Relaxed structures: amorphous Ge50Sb20S30

A learned potential made each cell by melting and quenching, and DFT then relaxed it at 0 K.

A cell of the glass, with its volume free (50 Ge, 30 S and 20 Sb atoms), relaxed in r2SCAN+rVV10:
100
Lattice="13.5693 0 0 0 13.5693 0 0 0 13.5693" pbc="T T T"
Sb 1.886 1.692 0.059
Ge 6.761 4.336 0.082
Ge 5.832 6.63 0.109
Ge 13.166 3.023 0.285
Ge 8.193 7.522 0.278
S 11.86 1.042 0.391
Ge 12.248 6.665 0.499
S 8.181 0.637 0.624
S 11.863 8.791 1.238
Ge 4.007 3.03 1.25
Sb 0.319 13.207 1.395
S 2.201 5.909 1.68
Sb 8.582 12.063 1.776
Ge 2.553 9.072 1.962
S 4.841 0.928 2.107
Ge 12.452 4.708 2.077
Ge 6.998 1.592 2.246
S 2.982 11.315 2.156
S 6.994 3.799 2.297
Ge 4.413 5.993 2.458
S 10.811 12.578 2.693
Sb 9.373 7.458 2.771
Ge 10.163 4.756 3.258
S 4.232 8.259 3.281
Ge 6.472 9.148 3.264
Ge 0.91 5.248 3.389
S 0.91 9.036 3.533
S 7.19 6.938 3.76
S 7.767 0.995 4.231
S 2.268 0.263 4.275
Ge 3.166 11.759 4.394
Ge 4.408 1.193 4.549
S 2.132 3.663 4.477
S 5.383 12.531 4.496
Ge 10.745 11.633 4.737
Ge 3.853 5.073 4.779
Ge 10.668 9.08 4.764
S 12.331 2.198 4.914
Ge 0.794 7.252 4.899
S 13.007 12.119 5.05
Sb 8.002 3.309 5.327
S 11.154 5.578 5.283
S 2.969 7.005 5.943
Sb 6.201 9.356 6.021
Ge 13.521 0.671 6.3
Ge 5.53 4.117 6.324
Ge 12.057 3.828 6.417
Ge 12.554 8.34 6.383
Ge 6.618 11.952 6.385
Sb 8.513 6.088 6.604
Ge 0.162 10.661 6.714
Sb 8.9 8.915 6.805
Ge 2.588 11.105 6.805
Sb 9.154 12.941 6.785
S 0.465 4.719 7.102
S 6.123 6.074 7.359
Ge 8.508 1.961 7.578
Sb 3.158 0.045 7.8
S 11.699 0.133 7.817
Ge 2.702 7.104 8.247
Sb 4.33 2.976 8.436
Ge 5.497 12.544 8.514
Sb 10.771 2.993 8.615
Ge 3.293 9.491 8.591
Sb 0.078 6.673 8.652
Ge 12.838 11.948 8.715
Ge 9.602 5.349 8.902
Ge 9.075 11.244 8.998
S 11.227 10.346 9.094
Ge 6.788 2.445 9.378
Ge 4.055 5.446 9.612
Ge 5.301 10.372 9.637
S 0.684 2.682 9.746
Sb 7.517 8.918 9.937
S 1.652 10.184 10.033
Ge 6.631 0.199 10.397
Ge 7.842 4.463 10.375
Sb 10.138 7.285 10.59
Sb 2 0.814 10.695
Ge 12.4 8.721 10.705
Sb 6.157 6.464 10.94
Ge 13.331 12.933 10.937
Sb 9.254 13.044 11.029
Ge 0.781 5.535 11.079
Sb 12.476 3.624 11.291
S 2.915 5.04 11.532
Ge 11.549 0.984 11.567
Ge 4.649 11.234 11.861
S 5.005 13.477 11.937
Ge 2.336 10.337 12.24
S 0.385 7.33 12.548
Ge 7.846 9.575 12.523
Sb 9.117 3.664 12.595
S 5.287 2.857 12.839
Ge 10.062 6.141 12.912
Ge 11.813 10.022 12.85
Ge 0.237 11.531 12.874
Ge 9.589 11.228 12.959
Ge 2.792 8.018 13.203
S 5.948 10.374 13.506

A cell of the glass, with its volume free (50 Ge, 30 S and 20 Sb atoms), relaxed in r2SCAN+rVV10:
100
Lattice="13.5304 0 0 0 13.5304 0 0 0 13.5304" pbc="T T T"
S 10.482 12.32 0.179
Sb 2.036 3.626 0.284
Ge 3.524 5.841 0.272
S 7.04 13.308 0.41
Ge 3.131 1.128 0.556
Ge 9.813 2.956 0.913
S 10.539 7.269 0.869
Ge 0.935 0.071 0.977
Sb 7.842 5.589 1.662
Ge 0.453 7.607 1.67
Sb 5.417 9.282 1.67
Ge 13.142 9.895 1.674
Ge 1.558 11.356 1.683
Ge 9.379 8.881 2.142
S 12.158 4.294 2.24
Ge 4.216 6.978 2.366
S 3.912 1.256 2.67
Ge 0.752 3.729 2.737
Ge 11.945 6.557 2.688
Sb 10.877 1.05 2.78
Ge 0.045 1.279 2.924
Sb 5.396 4.64 2.886
Sb 5.717 13.147 3.142
S 7.278 1.56 3.322
S 8.23 7.301 3.468
Ge 2.109 7.417 3.459
Sb 11.604 9.668 3.833
S 9.207 4.202 4.061
Sb 2.605 11.585 4.133
S 8.436 11.742 4.068
Ge 10.691 12.217 4.163
Ge 1.025 0.149 4.916
Sb 1.711 5.207 4.887
Ge 10.15 2.379 5.022
Ge 9.842 6.154 5.141
Ge 1.837 9.226 5.075
S 6.159 9.402 5.159
Sb 2.815 2.054 5.472
Ge 6.919 2.108 5.53
S 12.347 2.953 5.654
Sb 5.003 0.263 5.846
Sb 5.574 4.437 5.774
Ge 7.867 10.625 5.935
Ge 13.116 8.879 5.999
S 10.931 12.867 6.307
Ge 13.315 6.371 6.42
S 9.555 9.245 6.392
Ge 12.712 0.749 6.602
Ge 7.809 5.668 6.714
Ge 11.381 4.808 6.883
S 3.042 8.577 6.917
Ge 8.836 1.612 7.114
Ge 5.015 9.617 7.074
S 7.333 11.921 7.707
S 1.971 2.066 7.794
Ge 5.006 11.958 7.774
S 1.249 11.864 7.881
S 8.398 3.804 8.107
Ge 13.293 10.164 8.181
Sb 3.535 5.839 8.491
Ge 0.985 6.536 8.581
S 7.301 6.665 8.743
Ge 9.871 9.328 8.689
S 12.223 1.094 8.811
Ge 6.112 3.787 8.882
S 11.003 7.319 8.861
Ge 11.658 3.286 9.001
S 5.633 1.437 9.059
Ge 6.186 8.635 9.076
S 11.379 10.978 9.08
Ge 3.486 1.816 9.424
Ge 2.955 11.428 9.437
Ge 0.497 8.575 9.888
Sb 0.339 4.439 10.088
Ge 4.309 7.621 10.343
Ge 8.14 9.368 10.535
S 2.749 13.493 10.564
Sb 3.129 4.054 10.793
S 8.385 1.516 10.897
Ge 9.963 3.145 10.912
Ge 11.969 7.716 10.919
S 7.976 11.593 11.045
Ge 6.741 4.37 11.321
Ge 2.402 8.774 11.423
S 8.972 4.991 11.728
Ge 10.821 13.511 11.658
S 0.034 11.175 11.866
Sb 13.502 0.096 12.056
Ge 5.302 6.249 12.115
Sb 12.787 5.605 12.383
Ge 10.19 8.686 12.355
Sb 4.74 13.182 12.41
S 11.247 2.295 12.656
Ge 1.489 7.036 13.025
S 6.1 3.124 13.143
Ge 7.915 1.763 13.169
Ge 11.807 10.461 13.172
Ge 8.222 11.242 13.318
Sb 7.05 7.803 13.37
Sb 3.448 10.545 13.402

A cell of the glass, with its volume free (50 Ge, 30 S and 20 Sb atoms), relaxed in r2SCAN+rVV10:
100
Lattice="13.6235 0 0 0 13.6235 0 0 0 13.6235" pbc="T T T"
Ge 2.044 12.573 0.123
Sb 13.003 8.855 0.21
S 9.022 2.721 0.344
Ge 3.785 4.685 0.316
S 11.381 5.331 0.554
Ge 1.482 7.406 0.636
S 4.979 8.16 0.716
Sb 8.046 13.148 0.77
Sb 10.946 13.095 0.84
Sb 1.623 1.487 0.907
Ge 1.355 4.904 1.068
S 8.399 6.957 1.07
Ge 4.21 11.926 1.206
S 0.201 11.958 1.343
Ge 9.502 8.951 1.433
Sb 5.44 0.668 1.919
S 5.235 5.146 2.084
Ge 3.164 8.22 2.239
Sb 8.589 3.94 2.364
Ge 6.547 7.308 2.388
Ge 11.679 8.178 2.389
Sb 7.804 10.755 2.5
S 2.958 1.011 2.907
S 13.131 2.126 3.034
Sb 11.37 5.474 3.027
Ge 3.229 10.552 2.968
Ge 0.313 4.344 3.247
Ge 3.498 6.056 3.434
Ge 0.914 11.3 3.367
S 8.601 1.971 4.043
Ge 13.025 9.431 4.033
Sb 9.674 12.107 4.332
S 1.122 7.95 4.437
Ge 6.525 0.992 4.464
Sb 2.476 3.519 4.629
Ge 0.485 1.711 5.076
S 8.512 5.311 5.239
S 4.876 6.684 5.174
Sb 7.737 8.797 5.277
Ge 3.831 10.655 5.312
Ge 1.022 12.887 5.279
S 5.287 2.566 5.492
Ge 7.48 12.728 5.767
S 3.148 12.696 6.074
S 11.796 6.802 6.176
Ge 2.119 9.036 6.23
Ge 12.046 9.07 6.246
Ge 9.836 10.166 6.183
Ge 6.112 10.7 6.244
S 12.453 2.531 6.367
Sb 9.038 3.211 6.4
S 1.87 5.097 6.574
Ge 3.29 6.89 6.734
S 13.179 12.166 6.809
Ge 7.947 6.762 6.949
Ge 6.435 3.066 7.404
Ge 0.224 10.109 7.628
Ge 10.239 6.66 7.789
Sb 8.64 13.606 8.001
S 1.585 1.48 8.2
Ge 6.3 5.439 8.192
Ge 13.24 2.718 8.521
S 4.512 6.812 8.614
S 0.713 7.004 8.61
S 10.373 4.586 8.69
Sb 5.199 10.724 8.724
Sb 9.597 10.992 8.723
Ge 1.167 4.79 8.929
Ge 5.065 2.072 9.283
S 10.856 8.24 9.254
Sb 7.419 9.161 9.431
Ge 11.937 0.734 9.719
Sb 6.413 13.242 9.674
Ge 3.521 4.301 9.826
Ge 13.427 10.421 10.143
Ge 1.796 0.948 10.315
Ge 7.18 5.09 10.502
Ge 0.561 8.096 10.549
S 3.242 12.909 10.513
Ge 9.668 4.801 10.983
S 10.354 1.753 11.115
Ge 10.133 7.341 11.263
S 13.57 0.422 11.42
Sb 6.615 2.62 11.437
S 2.374 2.857 11.43
S 13.104 4.927 11.368
Ge 1.777 11.425 11.536
S 3.563 9.755 11.711
Ge 4.075 5.859 11.767
S 6.178 6.671 11.757
Sb 10.656 11.824 11.764
Ge 7.98 12.424 11.804
Ge 12.465 7.068 11.916
Ge 7.331 10.078 11.944
Ge 2.483 7.706 12.027
Ge 9.6 9.408 12.618
Sb 4.222 2.177 13.123
Ge 11.12 1.958 13.269
Ge 5.246 10.163 13.316
Ge 12.962 3.909 13.402

A cell of the glass, with its volume free (50 Ge, 30 S and 20 Sb atoms), relaxed in r2SCAN+rVV10:
100
Lattice="13.591 0 0 0 13.591 0 0 0 13.591" pbc="T T T"
Ge 1.023 12.738 0.051
Ge 5.78 4.851 0.421
S 1.252 10.575 0.448
Sb 1.242 4.495 0.632
Ge 10.728 11.104 0.622
Sb 6.092 2.29 1.001
Ge 8.123 8.086 1.2
Ge 4.021 8.244 1.169
Ge 8.714 2.793 1.285
Sb 1.347 7.288 1.299
S 4.79 10.34 1.532
S 13.502 0.374 1.57
Sb 7.142 12.558 1.595
Ge 9.448 0.451 1.875
Ge 12.298 7.606 1.89
Ge 8.681 10.416 1.859
Sb 6.057 6.758 2.265
Ge 9.933 6.851 2.391
Sb 11.849 12.426 2.652
S 3.082 1.642 2.775
Sb 12.082 3.066 2.853
Ge 2.171 3.7 3.019
Ge 8.938 4.591 2.981
S 12.754 9.415 3.28
Sb 3.5 11.37 3.368
Ge 5.248 1.68 3.45
S 3.498 5.35 3.806
Ge 1.933 7.099 3.911
Ge 10.438 1.359 4.167
Sb 5.933 12.776 4.191
Ge 6.919 5.167 4.306
Ge 8.984 9.915 4.256
S 10.416 3.862 4.572
S 9.804 7.729 4.565
Sb 1.148 0.154 4.77
Sb 0.427 3.163 4.943
S 6.851 9.648 4.973
Sb 3.631 8.909 5.121
Ge 5.653 3.162 5.322
Sb 13.359 6.172 5.252
Ge 11.967 8.724 5.32
Sb 10.68 11.261 5.842
S 3.292 13.458 6.036
Ge 8.254 13.532 5.999
S 7.52 2.274 6.221
Ge 11.86 1.463 6.385
Ge 6.619 6.304 6.442
S 13.285 13.296 6.724
Ge 7.399 8.611 7.019
Sb 1.704 9.972 7.013
Sb 3.659 6.163 7.096
Sb 3.569 3.326 7.154
Ge 0.999 5.909 7.594
S 10.129 0.612 7.682
Ge 8.817 10.581 7.683
S 7.245 12.191 7.706
Ge 11.134 6.619 7.792
Ge 2.433 12.559 7.95
Sb 8.206 4.699 7.974
Ge 0.091 3.734 8.587
Ge 0.637 8.089 8.605
S 12.032 8.614 8.621
Ge 3.948 10.704 8.739
S 9.081 6.871 8.931
Ge 5.734 8.946 8.873
S 5.659 0.989 9.051
Ge 9.785 2.416 9.095
Ge 4.763 6.738 9.423
Ge 4.9 3.037 9.485
S 11.785 4.972 9.509
Ge 7.803 1.002 9.856
Ge 6.386 4.939 9.93
S 9.258 10.412 10.005
S 1.296 0.627 10.353
S 1.081 4.148 10.739
S 12.908 11.076 10.69
Ge 7.196 9.475 10.843
S 2.991 10.685 10.815
Ge 1.098 7.846 11.038
Ge 3.522 12.936 11.016
Ge 8.439 12.462 11.072
Ge 13.152 5.795 11.161
Ge 3.371 6.847 11.451
Sb 10.652 7.552 11.589
Ge 13.356 13.047 11.58
S 3.91 2.811 11.689
S 11.55 0.745 11.826
S 7.449 1.848 11.941
S 6.615 11.389 11.923
Ge 1.703 2.042 12.243
Ge 7.384 5.294 12.157
Sb 9.349 3.438 12.305
Ge 0.026 9.66 12.347
Ge 8.11 7.645 12.369
S 4.769 8.227 12.592
Ge 3.576 4.83 12.889
S 11.698 5.605 12.913
Ge 9.954 13.118 12.995
S 3.08 13.513 13.324
Ge 11.648 8.986 13.551

A cell of the glass, with its volume free (50 Ge, 30 S and 20 Sb atoms), relaxed in r2SCAN+rVV10:
100
Lattice="13.5372 0 0 0 13.5372 0 0 0 13.5372" pbc="T T T"
Ge 4.999 8.99 -0.001
Ge 1.044 8.482 0.186
Sb 4.781 1.038 0.293
Sb 0.271 12.365 0.359
Sb 7.694 8.969 0.485
S 7.584 3.118 0.857
Sb 3.574 3.595 1.014
S 4.343 7.086 1.056
Sb 10.124 4.071 1.244
Ge 3.887 10.744 1.368
Ge 10.121 13.211 1.395
Ge 1.347 2.231 1.502
Ge 6.529 6.541 1.523
Ge 8.098 11.462 1.468
S 0.16 6.897 1.655
Ge 11.913 10.987 2.105
Sb 12.834 3.716 2.443
S 10.337 7.341 2.382
Ge 6.606 4.266 2.628
Ge 12.316 8.403 2.674
S 2.358 9.816 2.803
Ge 4.679 0.404 2.888
S 8.745 0.827 2.943
Sb 5.816 11.537 2.982
S 12.16 1.372 3.134
Ge 2.213 0.31 3.272
S 6.895 7.922 3.52
S 9.201 10.789 3.537
Ge 8.799 4.787 3.68
Ge 5.665 2.393 3.987
Ge 1.711 11.493 4.223
S 12.895 11.59 4.187
Sb 2.149 5.83 4.367
Ge 9.125 7.244 4.401
Ge 8.917 12.786 4.482
Ge 13.469 4.544 4.894
Ge 5.656 6.609 4.963
S 12.981 8.214 4.968
Ge 11.38 1.713 5.228
Sb 3.569 3.509 5.182
Ge 9.206 2.963 5.31
S 4.124 8.387 5.435
Ge 2.018 1.357 5.508
Ge 4.631 10.744 5.463
Ge 11.73 10.18 5.727
Sb 11.573 6.235 5.757
S 7.168 12.984 5.804
Ge 7.113 1.725 5.942
S 10.641 13.14 5.946
Ge 13.516 2.508 6.254
S 1.884 10.733 6.448
S 6.921 7.027 7.122
S 9.638 4.259 7.18
Sb 1.696 6.815 7.304
S 6.008 10.477 7.274
Ge 13.413 10.994 7.498
Sb 3.299 13.511 7.459
Ge 4.282 4.118 7.648
Ge 5.003 8.453 7.682
S 13.07 13.217 7.848
Sb 9.458 9.314 8.065
Ge 12.712 6.308 8.18
Ge 6.971 1.849 8.439
Ge 10.231 0.21 8.461
Ge 6.183 5.393 8.55
Ge 0.626 2.965 8.579
Ge 4.573 1.955 8.677
Ge 2.295 4.767 8.842
Ge 8.167 3.944 8.885
S 10.462 11.436 9.103
S 7.856 13.431 9.206
Ge 11.677 8.235 9.353
Sb 1.275 0.519 9.51
Sb 11.938 4.058 9.514
Ge 13.411 9.985 9.796
S 7.835 8.812 9.851
Sb 1.902 8.216 10.1
Sb 5.02 11.788 10.224
S 3.696 1.942 10.762
Ge 5.16 6.103 10.757
Sb 4.65 8.816 10.806
S 10.334 1.824 11.227
Ge 8.976 3.734 11.213
Ge 9.986 11.635 11.405
S 2.805 11.735 11.381
Sb 3.078 4.337 11.539
Ge 10.799 7.772 11.633
Ge 8.188 0.053 11.673
Ge 8.933 9.368 11.737
S 12.658 4.55 11.836
Ge 12.471 11.08 11.882
S 6.961 5.891 12.117
S 1.468 6.886 12.078
S 6.398 11.9 12.185
Ge 6.638 3.549 12.254
Ge 10.563 5.339 12.351
Sb 13.482 1.464 12.823
S 12.198 9.044 13.005
Ge 10.884 1.695 13.485
Ge 2.948 12.557 13.486

A cell of the glass, with its volume free (50 Ge, 30 S and 20 Sb atoms), relaxed in r2SCAN+rVV10:
100
Lattice="13.6793 0 0 0 13.6793 0 0 0 13.6793" pbc="T T T"
S 8.1 5.769 0.354
Sb 4.905 11.006 0.352
Ge 0.177 3.511 0.496
S 12.883 11.455 0.6
S 10.329 0.04 0.72
S 0.186 1.062 0.833
Sb 11.298 8.064 1.146
S 9.623 9.911 1.113
Ge 10.865 11.731 1.545
Ge 6.879 0.927 1.552
S 10.814 4.106 1.572
S 3.567 7.808 1.692
S 4.766 1.431 2.031
Ge 1.391 7.185 1.96
S 7.411 12.495 2.124
S 4.984 4.554 2.399
Ge 3.431 11.709 2.539
S 8.132 2.462 2.675
Ge 10.294 6.032 2.711
S 1.922 5.227 2.976
S 6.801 7.696 3.024
Ge 0.212 0.454 3.072
Sb 0.749 11.447 3.063
Ge 4.792 6.655 3.204
Sb 13.163 8.483 3.427
Ge 6.719 3.88 3.649
Ge 4.009 0.119 3.733
Ge 8.033 5.966 3.797
S 10.909 11.923 3.751
Sb 11.351 0.694 3.993
Sb 0.054 3.97 3.957
S 4.386 10.216 3.992
Ge 2.063 1.701 4.187
Ge 12.226 6.104 4.243
Ge 6.722 12.562 4.368
Sb 9.608 9.101 4.932
S 8.301 0.423 5.253
Ge 4.325 6.957 5.641
S 1.295 11.302 5.619
Ge 7.404 10.439 5.696
Sb 5.482 2.756 5.838
S 2.15 7.598 5.796
Ge 3.493 11.183 5.796
S 7.896 5.818 6.054
Ge 0.892 1.176 6.336
Sb 11.691 10.275 6.537
Sb 4.735 13.407 6.538
Ge 11.639 6.194 6.584
Ge 5.814 8.722 6.642
Sb 12.322 13.473 6.574
Ge 0.477 3.566 6.664
Ge 9.488 7.247 6.789
Ge 4.522 4.908 7.034
Ge 8.385 0.208 7.49
S 4.245 10.063 7.639
Ge 12.678 8.085 7.686
Ge 2.539 0.344 7.923
Ge 1.383 7.818 7.887
Ge 7.838 11.52 7.899
Sb 11.904 4.003 8.01
Ge 2.427 4.228 8.03
Ge 6.908 2.17 8.095
Ge 9.981 10.523 8.55
Sb 10.701 0.853 8.687
S 7.926 4.048 8.844
Ge 6.646 7.711 8.793
Ge 5.997 5.298 8.973
Ge 3.032 2.259 9.358
Sb 9.314 8.014 9.363
Ge 1.64 5.959 9.531
Sb 1.759 9.873 9.631
Ge 2.648 12.487 9.85
Ge 5.322 1.666 9.995
Ge 12.013 7.662 10.009
Ge 12.954 5.401 10.073
Ge 6.823 11.401 10.111
Sb 11.143 12.042 10.351
Ge 5.004 12.937 10.649
S 13.049 1.971 10.656
Ge 5.917 9.169 10.656
Ge 1.52 1.779 11.212
S 8.472 0.832 11.289
Ge 3.556 8.94 11.316
Ge 5.568 5.169 11.424
S 10.298 4.044 11.595
Sb 13.304 9.373 11.649
S 1.52 13.22 11.666
Sb 2.98 6.365 11.786
Ge 12.549 3.826 11.936
Ge 7.711 6.48 11.906
S 5.717 2.851 11.983
Sb 8.66 12.135 11.97
S 6.955 8.533 12.568
S 2.097 3.191 12.839
S 4.947 13.221 12.892
S 2.794 10.179 13.034
Ge 7.694 1.956 13.061
Sb 0.44 6.883 13.107
Ge 12.368 13.51 13.072
Ge 9.275 3.928 13.592
